Relaxed crystal structures

Li2Se (Fm-3m), relaxed in r2SCANh:
{"group": "Fm-3m", "cell": {"a": 5.985}, "sites": [["Li", "8c", 0.25, 0.25, 0.25], ["Se", "4a", 0, 0, 0]]}

Li2S (Fm-3m), relaxed in r2SCANh:
{"group": "Fm-3m", "cell": {"a": 5.687}, "sites": [["Li", "8c", 0.25, 0.25, 0.25], ["S", "4a", 0, 0, 0]]}

Rb2Se (Fm-3m), relaxed in r2SCANh:
{"group": "Fm-3m", "cell": {"a": 8.044}, "sites": [["Rb", "8c", 0.25, 0.25, 0.25], ["Se", "4a", 0, 0, 0]]}

K2Te (Fm-3m), relaxed in r2SCANh:
{"group": "Fm-3m", "cell": {"a": 8.179}, "sites": [["K", "8c", 0.25, 0.25, 0.25], ["Te", "4a", 0, 0, 0]]}

PbF2 (Fm-3m), relaxed in r2SCANh:
{"group": "Fm-3m", "cell": {"a": 5.913}, "sites": [["F", "8c", 0.25, 0.25, 0.25], ["Pb", "4a", 0, 0, 0]]}

SnF2 (Fm-3m), relaxed in r2SCANh:
{"group": "Fm-3m", "cell": {"a": 5.816}, "sites": [["F", "8c", 0.25, 0.25, 0.25], ["Sn", "4a", 0, 0, 0]]}

BaI2 (Fm-3m), relaxed in r2SCANh:
{"group": "Fm-3m", "cell": {"a": 8.319}, "sites": [["I", "8c", 0.25, 0.25, 0.25], ["Ba", "4a", 0, 0, 0]]}

SrI2 (Fm-3m), relaxed in r2SCANh:
{"group": "Fm-3m", "cell": {"a": 8.034}, "sites": [["I", "8c", 0.25, 0.25, 0.25], ["Sr", "4a", 0, 0, 0]]}

PoO2 (Fm-3m), relaxed in r2SCANh:
{"group": "Fm-3m", "cell": {"a": 5.43}, "sites": [["O", "8c", 0.25, 0.25, 0.25], ["Po", "4a", 0, 0, 0]]}

PoO2 (Pbcn), no spin, relaxed in r2SCANh:
{"group": "Pbcn", "cell": {"a": 6.034, "b": 5.683, "c": 5.457}, "sites": [["Po", "4c", 0, 0.1792, 0.25], ["O", "8d", 0.1902, 0.0786, 0.5765]]}
